Relaxed surfaces of Cd3Ga2Te2O12 (I41/acd)

Miller indices refer to the conventional cell with roughly a = 12.5 Å, c = 12.5 Å. A slab's termination, or an adsorbate's site, needn't be the most stable one. Unless it was free, the lattice is the bulk crystal's, which may come from another functional.

A (110) slab (24 Cd, 16 Ga, 96 O and 16 Te atoms), relaxed in r2SCAN with the first 78 atoms held:
152
Lattice="10.7929 0 0 -3.4614 10.2228 0 0 0 31.9211" pbc="T T F"
Cd 8.095 0 11.575
Cd 0.968 5.111 11.575
O 1.093 2.811 12.077
O 0.842 7.412 12.077
O 6.792 3.652 12.165
O 5.936 6.571 12.165
Ga 4.527 0.623 12.698
Cd 4.566 4.466 12.66
Cd 8.162 5.757 12.66
Ga -2.592 9.599 12.698
O 3.506 2.138 12.774
O -1.571 8.085 12.774
O 8.734 1.753 13.018
O 3.994 8.47 13.018
O 6.264 0.965 13.113
O 6.464 9.258 13.113
O 2.382 4.445 13.625
O -0.447 5.777 13.625
Te 1.833 2.556 13.768
Te 7.229 2.556 13.768
Te 0.102 7.667 13.768
Te 5.499 7.667 13.768
O 1.283 0.666 13.91
O 0.652 9.557 13.91
O 8.195 4.147 14.423
O 4.533 6.076 14.423
O 5.725 3.359 14.518
O 7.003 6.864 14.518
O 0.16 2.973 14.762
Ga -0.862 4.488 14.837
Ga 2.797 5.735 14.837
O 1.775 7.249 14.762
Cd 9.893 0.645 14.875
Cd 2.835 9.577 14.875
O 7.667 1.46 15.371
O 5.061 8.763 15.371
O 2.573 2.301 15.459
O -0.638 7.922 15.459
Cd 2.698 0 15.961
Cd 6.364 5.111 15.961
O 4.918 0.619 16.462
O -2.982 9.604 16.462
O -0.552 5.049 16.55
O 2.487 5.174 16.55
Cd 0.933 3.201 17.046
Cd 1.002 7.022 17.046
Ga 8.098 1.932 17.084
Ga 4.63 8.29 17.084
O 9.861 1.451 17.159
O 2.867 8.772 17.159
O 4.909 3.944 17.403
O 7.819 6.279 17.403
O 7.865 3.686 17.498
O 4.863 6.536 17.498
O 1.614 1.126 18.011
O 0.321 9.096 18.011
Te 0 0 18.153
Te 5.396 0 18.153
Te -1.731 5.111 18.153
Te 3.666 5.111 18.153
O 7.01 1.126 18.296
O 5.718 9.096 18.296
O 2.468 3.686 18.808
O -0.533 6.536 18.808
O -0.487 3.944 18.903
O 2.423 6.279 18.903
O 4.464 1.451 19.147
O -2.529 8.772 19.147
Ga 2.702 1.932 19.223
Ga -0.767 8.29 19.223
Cd 6.329 3.201 19.261
Cd 6.399 7.022 19.261
O 10.314 0.619 19.844
O 4.844 5.049 19.756
O 7.884 5.174 19.756
O 2.414 9.604 19.844
Cd 8.095 0 20.346
Cd 0.968 5.111 20.346
Cd 6.364 5.111 7.571
O 4.36 4.44 7.697
O 8.368 5.783 7.697
O 6.663 0.021 7.926
O 6.065 10.202 7.926
Cd 8.221 1.706 8.362
Cd 4.507 8.517 8.362
O -0.871 3.478 8.498
O 2.806 6.745 8.498
O 4.327 1.36 8.554
O -2.392 8.863 8.554
O 0.944 1.562 9.114
O 0.991 8.66 9.114
O 7.444 3.819 9.162
Te -1.666 5.049 9.239
Te 3.601 5.174 9.239
O 5.284 6.404 9.162
Te 5.401 0.115 9.353
Te 7.327 10.108 9.353
O 2.142 4.03 9.522
O -0.207 6.192 9.522
Cd 2.891 1.987 10.097
Ga -0.182 2.699 10.144
Ga 2.117 7.524 10.144
Cd -0.956 8.236 10.097
O 6.615 1.42 10.208
O 6.112 8.803 10.208
O 9.585 1.145 10.342
O 3.143 9.077 10.342
Ga 6.332 3.195 10.454
O 4.66 3.982 10.477
O 8.068 6.241 10.477
Ga 6.396 7.027 10.454
O 4.223 0.259 10.953
O -1.08 4.158 10.951
O 3.015 6.065 10.951
O -2.288 9.964 10.953
O 2.312 1.445 20.953
O -0.377 8.778 20.953
Cd 4.508 0.69 21.44
O 5.956 3.157 21.419
O 6.772 7.066 21.419
Cd -2.573 9.533 21.44
O 8.489 1.909 21.528
O 4.239 8.314 21.528
Ga 4.697 4.536 21.554
Ga 8.031 5.687 21.554
O 0.355 3.369 21.7
O 2.942 4.037 21.687
O -1.006 6.186 21.687
O 1.58 6.854 21.7
O 6.475 0.668 22.516
Te 1.893 2.663 22.529
Te 0.042 7.56 22.529
O 6.253 9.555 22.516
Ga 9.737 1.159 22.821
O 8.077 4.347 22.784
O 4.651 5.876 22.784
Ga 2.991 9.064 22.821
Te 7.225 2.549 22.916
Te 5.503 7.674 22.916
O 0.787 1.149 23.144
O 1.148 9.074 23.144
O 3.405 1.784 23.292
O -1.47 8.439 23.292
Cd -0.602 4.424 23.568
Cd 2.537 5.798 23.568
O 1.563 3.777 24.037
O 0.372 6.446 24.037
Cd 2.698 0 24.148
O 8.771 2.101 24.054
O 3.957 8.122 24.054
O 6.023 2.947 24.166
O 6.705 7.276 24.166

A (001) slab (24 Cd, 16 Ga, 96 O and 16 Te atoms), relaxed in r2SCAN:
152
Lattice="12.4034 0 0 0 12.4034 0 0 0 26.96" pbc="T T F"
O 3.497 2.873 7.411
O 8.907 3.329 7.411
Cd 0 9.303 7.526
O 2.172 9.096 7.573
O 10.231 9.509 7.573
O 4.408 6.804 8.231
O 7.995 11.802 8.231
O 1.821 0.369 8.298
O 6.494 1.514 8.326
O 5.91 4.688 8.326
O 10.582 5.832 8.298
Cd 8.909 1.533 8.393
Cd 3.494 4.669 8.393
O 6.913 8.075 8.383
O 5.49 10.53 8.383
O 11.954 1.923 8.499
O 0.449 4.279 8.499
Ga 3.18 1.658 8.614
Ga 9.223 4.544 8.614
Ga 2.915 7.84 8.631
Ga 9.488 10.765 8.631
Te 6.254 6.402 8.771
Cd 9.46 7.782 8.752
Cd 2.944 10.823 8.752
Te 6.15 12.203 8.771
Te 0.013 0.231 8.952
Te 12.39 5.971 8.952
O 12.063 7.771 9.022
O 0.34 10.834 9.022
O 1.923 6.34 9.112
O 10.48 12.265 9.112
O 4.284 0.258 9.286
O 8.119 5.943 9.286
O 3.586 8.873 10.044
O 8.818 9.732 10.044
O 2.469 2.497 10.139
O 9.934 3.705 10.139
Cd 6.202 9.303 10.372
Cd 0 3.101 10.517
O 5.92 6.802 10.622
O 6.483 11.803 10.622
O 0.238 0.598 10.813
O 12.166 5.603 10.813
O 8.688 1.368 11.116
O 3.716 4.834 11.116
O 9.852 7.522 11.278
O 2.551 11.083 11.278
O 4.871 2.298 11.624
O 7.532 3.904 11.624
O 1.359 8.527 11.717
O 11.044 10.078 11.717
Te 3.171 3.056 11.809
Te 9.232 3.146 11.809
Ga 7.668 0.056 11.878
Ga 4.735 6.146 11.878
Cd 7.837 6.253 11.903
Te 3.072 9.251 11.878
Te 9.331 9.354 11.878
Cd 4.566 12.352 11.903
Cd 10.761 0.046 12.043
Cd 1.643 6.155 12.043
Ga 10.911 6.221 12.02
Ga 1.492 12.384 12.02
O 7.613 8.635 12.076
O 4.79 9.97 12.076
O 10.915 2.39 12.159
O 1.489 3.811 12.159
O 3.58 7.416 12.509
O 8.824 11.189 12.509
O 2.682 1.239 12.604
O 9.722 4.962 12.604
O 6.505 0.525 13.199
O 5.899 5.677 13.199
O 12.003 6.877 13.312
O 0.4 11.728 13.312
Cd 6.202 3.101 13.44
Cd 0 9.303 13.52
O 8.627 2.7 13.648
O 3.777 3.501 13.648
O 9.827 9 13.761
O 2.576 9.605 13.761
O 10.542 0.419 14.356
O 1.861 5.782 14.356
O 8.088 6.68 14.451
O 4.315 11.925 14.451
O 0.71 1.612 14.802
O 11.693 4.589 14.802
Cd 3.054 1.458 14.917
Ga 9.283 1.609 14.94
Ga 3.121 4.593 14.94
Cd 9.349 4.743 14.917
O 5.534 7.891 14.884
O 6.869 10.714 14.884
Te 6.15 0.028 15.082
Te 6.253 6.173 15.082
Cd 3.152 7.667 15.057
Ga 9.358 7.836 15.082
Ga 3.045 10.769 15.082
Cd 9.251 10.938 15.057
O 5.426 1.741 15.243
O 6.978 4.46 15.243
Te 0.045 6.272 15.151
Te 12.358 12.333 15.151
O 0.803 7.972 15.336
O 11.6 10.633 15.336
O 7.982 0.549 15.682
O 4.422 5.652 15.682
O 10.67 6.816 15.844
O 1.733 11.789 15.844
O 9.901 2.863 16.147
O 2.503 3.338 16.147
O 8.702 9.021 16.339
O 3.701 9.584 16.339
Cd 0 3.101 16.443
Cd 6.202 9.303 16.588
O 11.799 0.632 16.821
O 0.604 5.57 16.821
O 6.631 6.686 16.916
O 5.772 11.919 16.916
O 2.843 7.385 17.674
O 9.561 11.22 17.674
O 3.24 1.178 17.848
O 9.164 5.024 17.848
O 7.734 2.76 17.938
O 4.67 3.441 17.938
Te 2.87 3.114 18.009
Te 9.533 3.088 18.009
Cd 7.722 0.157 18.208
Cd 4.681 6.045 18.208
Te 3.301 9.251 18.189
Te 9.102 9.355 18.189
Ga 4.74 0.186 18.329
Ga 7.664 6.016 18.329
Ga 1.443 6.281 18.346
Ga 10.96 12.324 18.346
O 1.178 2.652 18.461
O 11.225 3.55 18.461
Cd 10.835 6.595 18.567
O 4.974 8.591 18.577
O 10.816 9.01 18.634
O 1.587 9.595 18.634
O 7.429 10.014 18.577
Cd 1.568 12.01 18.567
O 9.672 1.28 18.663
O 2.731 4.922 18.663
O 8.701 7.509 18.729
O 3.703 11.096 18.729
O 5.995 0.928 19.387
Cd 6.202 3.101 19.434
O 6.408 5.273 19.387
O 0.228 6.598 19.549
O 12.176 12.007 19.549

A (110) slab (24 Cd, 16 Ga, 96 O and 16 Te atoms), relaxed in r2SCAN with the first 76 atoms held:
152
Lattice="10.7929 0 0 -3.4614 10.2228 0 0 0 31.4191" pbc="T T F"
Cd 8.095 0 11.575
Cd 0.968 5.111 11.575
O 1.093 2.811 12.077
O 0.842 7.412 12.077
O 6.792 3.652 12.165
O 5.936 6.571 12.165
Ga 4.527 0.623 12.698
Cd 4.566 4.466 12.66
Cd 8.162 5.757 12.66
Ga -2.592 9.599 12.698
O 3.506 2.138 12.774
O -1.571 8.085 12.774
O 8.734 1.753 13.018
O 3.994 8.47 13.018
O 6.264 0.965 13.113
O 6.464 9.258 13.113
O 2.382 4.445 13.625
O -0.447 5.777 13.625
Te 1.833 2.556 13.768
Te 7.229 2.556 13.768
Te 0.102 7.667 13.768
Te 5.499 7.667 13.768
O 1.283 0.666 13.91
O 0.652 9.557 13.91
O 8.195 4.147 14.423
O 4.533 6.076 14.423
O 5.725 3.359 14.518
O 7.003 6.864 14.518
O 0.16 2.973 14.762
Ga -0.862 4.488 14.837
Ga 2.797 5.735 14.837
O 1.775 7.249 14.762
Cd 9.893 0.645 14.875
Cd 2.835 9.577 14.875
O 7.667 1.46 15.371
O 5.061 8.763 15.371
O 2.573 2.301 15.459
O -0.638 7.922 15.459
Cd 2.698 0 15.961
Cd 6.364 5.111 15.961
O 4.918 0.619 16.462
O -2.982 9.604 16.462
O -0.552 5.049 16.55
O 2.487 5.174 16.55
Cd 0.933 3.201 17.046
Cd 1.002 7.022 17.046
Ga 8.098 1.932 17.084
Ga 4.63 8.29 17.084
O 9.861 1.451 17.159
O 2.867 8.772 17.159
O 4.909 3.944 17.403
O 7.819 6.279 17.403
O 7.865 3.686 17.498
O 4.863 6.536 17.498
O 1.614 1.126 18.011
O 0.321 9.096 18.011
Te 0 0 18.153
Te 5.396 0 18.153
Te -1.731 5.111 18.153
Te 3.666 5.111 18.153
O 7.01 1.126 18.296
O 5.718 9.096 18.296
O 2.468 3.686 18.808
O -0.533 6.536 18.808
O -0.487 3.944 18.903
O 2.423 6.279 18.903
O 4.464 1.451 19.147
O -2.529 8.772 19.147
Ga 2.702 1.932 19.223
Ga -0.767 8.29 19.223
Cd 6.329 3.201 19.261
Cd 6.399 7.022 19.261
O 10.314 0.619 19.844
O 4.844 5.049 19.756
O 7.884 5.174 19.756
O 2.414 9.604 19.844
Cd 6.364 5.111 7.347
O 4.49 4.247 7.531
O 8.238 5.976 7.531
Cd 2.698 0 7.766
O 6.622 0.186 7.839
O -0.853 3.749 7.825
O 2.788 6.473 7.825
O 6.106 10.036 7.839
Cd 8.257 1.677 8.341
Cd 4.471 8.545 8.341
O 4.153 1.293 8.642
O -2.218 8.929 8.642
O 1.009 1.402 8.709
O 0.926 8.821 8.709
Ga 0.399 3.134 9.035
O 7.529 3.804 9.044
Te -1.677 5.143 8.969
Te 3.612 5.08 8.969
O 5.199 6.419 9.044
Ga 1.536 7.089 9.035
O 2.184 3.725 9.16
O -0.249 6.498 9.16
Te 5.472 0.117 9.368
Te 7.256 10.106 9.368
O 9.561 1.16 10.148
O 3.167 9.063 10.148
O 6.508 1.505 10.218
O 6.22 8.718 10.218
O -0.624 4.141 10.326
O 2.56 6.082 10.326
Ga 6.368 3.312 10.41
O 4.63 4.058 10.418
O 8.098 6.164 10.418
Ga 6.36 6.911 10.41
Cd 2.718 1.911 10.53
Cd -0.783 8.311 10.53
O 4.208 0.089 10.95
O -2.273 10.134 10.95
Cd 8.095 0 20.343
Cd 0.968 5.111 20.334
O 2.236 1.434 20.913
O -0.301 8.789 20.913
O 5.985 3.205 21.399
O 6.743 7.018 21.399
O 8.495 1.901 21.513
O 4.233 8.322 21.513
Cd 4.365 0.598 21.625
O 2.901 4.072 21.648
Ga 4.663 4.523 21.572
Ga 8.065 5.7 21.572
O -0.966 6.151 21.648
Cd -2.43 9.625 21.625
O 0.366 3.416 21.705
O 1.569 6.807 21.705
O 6.465 0.704 22.516
Te 1.89 2.638 22.54
Te 0.045 7.584 22.54
O 6.263 9.518 22.516
O 8.09 4.329 22.79
O 4.638 5.894 22.79
Ga 9.708 1.138 22.855
Te 7.209 2.541 22.871
Te 5.519 7.682 22.871
Ga 3.02 9.085 22.855
O 0.722 1.192 23.09
O 1.213 9.031 23.09
O 3.437 1.849 23.185
O -1.502 8.374 23.185
Cd -0.584 4.452 23.551
Cd 2.519 5.771 23.551
O 1.548 3.783 24.033
O 0.387 6.44 24.033
O 8.652 2.028 24.059
O 5.954 3.028 24.084
O 6.774 7.194 24.084
O 4.076 8.195 24.059

A (100) slab (24 Cd, 16 Ga, 96 O and 16 Te atoms), relaxed in r2SCAN with the first 60 atoms held:
152
Lattice="12.4034 0 0 0 12.58 0 0 0 26.0735" pbc="T T F"
Ga 1.588 0 10.956
Cd 4.667 0 10.956
Ga 7.79 0 10.956
Cd 10.869 0 10.956
Te 3.101 3.145 10.956
Te 9.303 3.145 10.956
Cd 1.535 6.29 10.956
Ga 4.613 6.29 10.956
Cd 7.736 6.29 10.956
Ga 10.815 6.29 10.956
Te 3.101 9.435 10.956
Te 9.303 9.435 10.956
O 11.139 2.509 11.386
O 1.264 3.781 11.386
O 7.466 8.799 11.386
O 4.937 10.071 11.386
O 2.739 1.289 11.52
O 9.665 5.001 11.52
O 3.463 7.579 11.52
O 8.94 11.291 11.52
O 6.632 0.636 12.22
O 5.771 5.654 12.22
O 11.973 6.926 12.22
O 0.43 11.944 12.22
Ga 0 3.145 12.544
Cd 6.202 3.145 12.491
Cd 0 9.435 12.491
Ga 6.202 9.435 12.544
O 8.637 2.921 12.682
O 3.766 3.369 12.682
O 9.968 9.211 12.682
O 2.436 9.659 12.682
O 10.678 0.224 13.392
O 1.726 6.066 13.392
O 7.928 6.514 13.392
O 4.476 12.356 13.392
O 0.564 1.856 13.695
O 11.84 4.434 13.695
O 5.638 8.146 13.695
O 6.765 10.724 13.695
Te 0 0 14.057
Te 6.202 0 14.057
Cd 3.101 1.573 14.057
Cd 9.303 4.718 14.057
Te 0 6.29 14.057
Te 6.202 6.29 14.057
Cd 3.101 7.863 14.057
Cd 9.303 11.008 14.057
O 5.638 1.856 14.419
O 6.765 4.434 14.419
O 0.564 8.146 14.419
O 11.84 10.724 14.419
O 7.928 0.224 14.722
O 4.476 6.066 14.722
O 10.678 6.514 14.722
O 1.726 12.356 14.722
O 9.968 2.921 15.432
O 2.436 3.369 15.432
O 8.637 9.211 15.432
O 3.766 9.659 15.432
O 1.662 0.175 7.058
O 10.74 6.112 7.06
O 4.539 6.468 7.06
O 7.864 12.405 7.058
O 11.701 1.665 7.481
O 0.703 4.623 7.479
O 6.905 7.957 7.479
O 5.499 10.915 7.481
Te 0.064 -0.001 7.955
Te 6.266 0.001 7.955
Cd 9.411 1.304 7.998
Cd 2.992 4.985 7.999
Te 6.137 6.292 7.955
Te 12.339 6.288 7.955
Cd 9.194 7.595 7.999
Cd 3.21 11.276 7.998
O 4.548 0.614 8.358
O 6.993 1.787 8.378
O 5.411 4.505 8.377
O 7.854 5.679 8.361
O 1.652 6.901 8.361
O 11.613 8.075 8.377
O 0.791 10.793 8.378
O 10.75 11.966 8.358
Cd -0.001 3.145 9.06
Cd 6.201 9.435 9.06
O 2.465 2.962 9.198
O 9.938 3.326 9.197
O 3.736 9.254 9.197
O 8.667 9.618 9.198
Ga 6.201 3.146 9.273
Ga 0 9.434 9.273
O 0.39 0.668 9.739
O 12.011 5.619 9.738
O 5.809 6.961 9.738
O 6.592 11.912 9.739
O 9.006 1.229 10.403
O 3.398 5.06 10.402
O 9.6 7.52 10.402
O 2.805 11.351 10.403
O 4.944 2.537 10.519
O 7.46 3.751 10.519
O 1.259 8.829 10.519
O 11.145 10.043 10.519
Ga 6.198 3.144 15.552
Cd 0.089 3.261 15.594
Cd 6.291 9.319 15.594
Ga 12.4 9.436 15.552
O 0.495 5.592 15.841
O 6.697 6.988 15.841
O 11.966 0.654 15.876
O 5.764 11.926 15.876
O 3.626 1.313 16.519
O 4.891 3.913 16.527
O 11.093 8.667 16.527
O 9.828 11.267 16.519
O 7.413 2.488 16.726
O 8.998 5.047 16.677
O 2.796 7.533 16.677
O 1.211 10.092 16.726
Cd 7.769 0.028 16.961
Cd 4.657 6.227 17.014
Cd 10.859 6.353 17.014
Cd 1.567 12.552 16.961
Ga 10.831 0.019 17.214
Te 9.25 3.117 17.18
Te 3.225 3.163 17.167
Te 9.427 9.417 17.167
Te 3.048 9.463 17.18
Ga 4.629 12.561 17.214
Ga 1.528 6.261 17.275
Ga 7.729 6.319 17.275
O 9.507 1.227 17.65
O 3.305 11.353 17.65
O 1.552 2.333 17.844
O 11.197 3.44 17.781
O 2.755 4.954 17.75
O 8.957 7.626 17.75
O 4.995 9.14 17.781
O 7.754 10.247 17.844
O 6.365 5.766 18.306
O 0.163 6.814 18.306
Ga 12.263 2.142 18.399
Ga 6.062 10.438 18.399
O 12.105 0.358 18.525
O 5.903 12.222 18.525
O 4.193 2.765 18.733
Cd 6.262 3.617 18.67
Cd 0.06 8.963 18.67
O 10.395 9.815 18.733
O 8.53 3.495 18.851
O 2.329 9.085 18.851

A (101) slab (24 Cd, 16 Ga, 96 O and 16 Te atoms), relaxed in r2SCAN with the first 78 atoms held:
152
Lattice="10.7929 0 0 3.6658 10.1513 0 0 0 31.87" pbc="T T F"
O 4.659 2.582 11.432
O 7.615 2.37 11.606
Cd 6.16 0.536 11.888
Cd 6.194 4.349 11.9
O 4.554 6.174 11.921
O 11.656 8.873 11.947
Ga 13.393 9.403 11.861
O 2.283 1.077 12.131
O 10.055 3.714 12.091
O 10.036 1.014 12.24
O 2.218 3.666 12.362
O 9.186 8.558 12.676
O 6.967 6.437 12.853
Te 3.461 2.43 12.992
Te 8.858 2.43 12.992
Te 5.294 7.506 12.992
Te 10.691 7.506 12.992
O 3.621 8.575 13.132
O 12.195 6.453 13.309
O 4.705 1.194 13.623
O 7.679 3.847 13.745
O 7.66 1.147 13.894
O 4.64 3.783 13.854
O 9.725 6.139 14.037
Cd 0.728 0.511 14.085
Cd 11.556 4.325 14.097
Ga 7.989 5.609 14.123
O 6.034 8.838 14.064
O 10.101 2.49 14.379
O 2.264 2.278 14.553
O 4.745 6.677 14.697
O 11.128 8.339 14.747
Cd 6.125 2.425 15.201
Ga 4.33 4.981 15.201
Cd 13.354 7.501 15.201
Ga 11.56 10.057 15.201
O 2.594 5.168 15.704
O 13.322 9.879 15.655
O 7.574 6.007 15.848
O 8.379 8.859 16.022
Ga 2.498 1.754 16.278
O 10.917 4.689 16.337
Cd 9.758 6.851 16.316
Cd 6.16 8.113 16.305
O 1.409 0.301 16.364
O 6.806 0.547 16.507
O 5.352 4.283 16.547
O 4.26 1.446 16.656
O 7.765 3.343 16.778
O 3.94 8.235 17.092
O 11.984 6.869 17.269
Te 7.025 4.932 17.409
Te 12.421 4.932 17.409
Te 8.858 10.008 17.409
Te 14.254 10.008 17.409
O 2.066 2.995 17.548
O 10.11 1.629 17.725
O 6.285 6.521 18.04
O 9.79 8.418 18.161
O 8.698 5.581 18.27
O 7.244 9.317 18.31
Cd 7.89 1.751 18.513
Cd 4.292 3.013 18.501
O 3.133 5.176 18.48
Ga 11.552 8.111 18.54
O 12.641 9.564 18.454
O 5.671 1.005 18.795
O 6.475 3.858 18.97
O 11.456 4.697 19.113
O 4.393 10.136 19.163
Cd 11.488 2.363 19.617
Ga 9.719 4.883 19.617
Cd 7.925 7.439 19.617
Ga 6.156 9.959 19.617
O 2.922 1.525 20.071
O 9.305 3.187 20.12
O 11.786 7.586 20.264
O 3.949 7.374 20.438
O 11.881 3.915 7.031
O 9.001 9.028 7.004
O 10.755 1.268 7.375
Cd 9.78 3.341 7.499
O 8.663 5.729 7.534
Cd 2.06 1.942 7.627
O 3.323 5.589 7.702
Ga 9.614 7.277 7.662
O 11.348 6.635 7.77
O 7.643 3.383 7.92
O 4.5 8.609 7.864
O 4.245 1.532 8.219
O 12.397 9.726 8.283
Te 12.49 5.121 8.396
Te 14.208 9.889 8.508
Te 7.181 5.038 8.611
O 6.368 6.678 8.661
Te 8.886 10.001 8.663
O 2.58 3.405 9.284
O 9.512 8.214 9.306
O 10.815 4.232 9.391
O 5.622 4.279 9.537
O 1.109 0.745 9.621
Ga 4.356 2.94 9.591
Cd 4.263 6.711 9.552
O 6.448 0.751 9.66
Cd 11.757 8.022 9.71
O 12.807 6.083 9.982
O 7.566 9.677 9.965
O 13.975 8.868 10.207
O 8.053 5.215 10.305
Ga 9.852 4.954 10.766
Ga 5.955 10.029 10.767
Cd 11.747 2.663 10.894
Cd 8.017 7.573 11.024
O 10.241 6.625 11.301
O 5.849 8.31 11.292
O 4.297 3.847 20.718
Ga 6.068 4.341 20.692
O 7.892 1.073 20.8
Cd 2.487 5.568 20.8
O 9.387 6.229 20.8
Cd 13.378 9.269 20.788
O 6.457 8.679 20.887
O 6.355 6.076 21.175
O 9.496 8.85 21.208
O 1.862 3.378 21.523
O 10.415 1.324 21.707
O 5.09 1.529 21.702
Te 3.422 2.395 21.789
Te 8.812 2.46 21.894
O 7.17 3.533 21.878
Te 10.586 7.37 21.899
Te 5.175 7.512 21.855
Ga 6.629 0.247 22.049
O 11.775 6.069 22.377
O 4.158 9.055 22.441
O 11.636 8.917 22.574
O 2.619 0.952 22.788
O 4.022 6.234 22.812
O 9.577 3.803 22.878
Ga 0.825 0.682 23.079
Cd 8.035 5.429 23.217
Cd 7.85 9.062 23.156
O 8.029 1.455 23.322
O 9.35 7.192 23.326
O 6.329 7.569 23.344
O 3.961 3.275 23.453
Ga 4.779 4.903 23.681
O 5.773 0.193 23.765
Cd 6.065 2.321 24.046
Cd 12.799 9.765 24.119
O 6.315 4.485 24.432
O 10.841 0.589 24.685

A (101) slab (24 Cd, 16 Ga, 96 O and 16 Te atoms), relaxed in r2SCAN with the first 78 atoms held:
152
Lattice="10.7929 0 0 3.6658 10.1513 0 0 0 31.87" pbc="T T F"
O 4.659 2.582 11.432
O 7.615 2.37 11.606
Cd 6.16 0.536 11.888
Cd 6.194 4.349 11.9
O 4.554 6.174 11.921
O 11.656 8.873 11.947
Ga 13.393 9.403 11.861
O 2.283 1.077 12.131
O 10.055 3.714 12.091
O 10.036 1.014 12.24
O 2.218 3.666 12.362
O 9.186 8.558 12.676
O 6.967 6.437 12.853
Te 3.461 2.43 12.992
Te 8.858 2.43 12.992
Te 5.294 7.506 12.992
Te 10.691 7.506 12.992
O 3.621 8.575 13.132
O 12.195 6.453 13.309
O 4.705 1.194 13.623
O 7.679 3.847 13.745
O 7.66 1.147 13.894
O 4.64 3.783 13.854
O 9.725 6.139 14.037
Cd 0.728 0.511 14.085
Cd 11.556 4.325 14.097
Ga 7.989 5.609 14.123
O 6.034 8.838 14.064
O 10.101 2.49 14.379
O 2.264 2.278 14.553
O 4.745 6.677 14.697
O 11.128 8.339 14.747
Cd 6.125 2.425 15.201
Ga 4.33 4.981 15.201
Cd 13.354 7.501 15.201
Ga 11.56 10.057 15.201
O 2.594 5.168 15.704
O 13.322 9.879 15.655
O 7.574 6.007 15.848
O 8.379 8.859 16.022
Ga 2.498 1.754 16.278
O 10.917 4.689 16.337
Cd 9.758 6.851 16.316
Cd 6.16 8.113 16.305
O 1.409 0.301 16.364
O 6.806 0.547 16.507
O 5.352 4.283 16.547
O 4.26 1.446 16.656
O 7.765 3.343 16.778
O 3.94 8.235 17.092
O 11.984 6.869 17.269
Te 7.025 4.932 17.409
Te 12.421 4.932 17.409
Te 8.858 10.008 17.409
Te 14.254 10.008 17.409
O 2.066 2.995 17.548
O 10.11 1.629 17.725
O 6.285 6.521 18.04
O 9.79 8.418 18.161
O 8.698 5.581 18.27
O 7.244 9.317 18.31
Cd 7.89 1.751 18.513
Cd 4.292 3.013 18.501
O 3.133 5.176 18.48
Ga 11.552 8.111 18.54
O 12.641 9.564 18.454
O 5.671 1.005 18.795
O 6.475 3.858 18.97
O 11.456 4.697 19.113
O 4.393 10.136 19.163
Cd 11.488 2.363 19.617
Ga 9.719 4.883 19.617
Cd 7.925 7.439 19.617
Ga 6.156 9.959 19.617
O 2.922 1.525 20.071
O 9.305 3.187 20.12
O 11.786 7.586 20.264
O 3.949 7.374 20.438
O 11.892 3.916 7.045
O 9.083 8.964 6.952
O 10.783 1.271 7.385
Cd 9.787 3.343 7.503
O 8.678 5.675 7.533
Cd 2.087 1.956 7.637
Ga 9.615 7.243 7.628
O 3.33 5.583 7.717
O 11.354 6.619 7.755
O 4.556 8.612 7.89
O 7.642 3.352 7.95
O 4.243 1.566 8.25
O 12.441 9.695 8.223
Te 12.491 5.129 8.408
Te 14.238 9.885 8.505
Te 7.19 5.016 8.616
O 6.373 6.651 8.619
Te 8.897 9.971 8.645
O 2.569 3.432 9.312
O 9.462 8.147 9.288
O 10.815 4.236 9.398
Cd 4.268 6.715 9.542
O 6.517 0.641 9.648
O 1.129 0.74 9.628
Ga 4.346 2.954 9.597
O 5.629 4.281 9.552
Cd 11.728 8.057 9.681
O 12.796 6.119 9.979
O 7.642 9.735 10.062
O 13.966 8.88 10.203
O 8.052 5.213 10.312
Ga 9.852 4.958 10.768
Ga 5.984 10.028 10.767
Cd 11.745 2.658 10.893
Cd 8.022 7.578 11.022
O 10.242 6.623 11.313
O 5.846 8.307 11.288
O 4.298 3.848 20.722
Ga 6.07 4.342 20.689
O 7.895 1.073 20.807
Cd 2.486 5.566 20.787
O 9.388 6.229 20.802
Cd 13.382 9.276 20.778
O 6.456 8.678 20.889
O 6.356 6.073 21.187
O 9.494 8.851 21.206
O 1.863 3.379 21.525
O 10.418 1.331 21.711
O 5.088 1.523 21.699
Te 3.423 2.395 21.788
Te 8.814 2.465 21.895
O 7.168 3.529 21.879
Te 10.587 7.373 21.894
Te 5.175 7.513 21.857
Ga 6.627 0.248 22.044
O 11.776 6.071 22.376
O 4.154 9.057 22.439
O 11.637 8.918 22.569
O 2.62 0.952 22.789
O 4.02 6.241 22.816
O 9.575 3.815 22.874
Ga 0.826 0.682 23.077
Cd 8.027 5.438 23.21
Cd 7.85 9.071 23.156
O 8.041 1.464 23.33
O 9.353 7.194 23.325
O 6.329 7.578 23.346
O 3.962 3.273 23.453
Ga 4.776 4.903 23.678
O 5.782 0.192 23.765
Cd 6.072 2.324 24.041
Cd 12.795 9.767 24.117
O 6.314 4.489 24.429
O 10.845 0.581 24.686
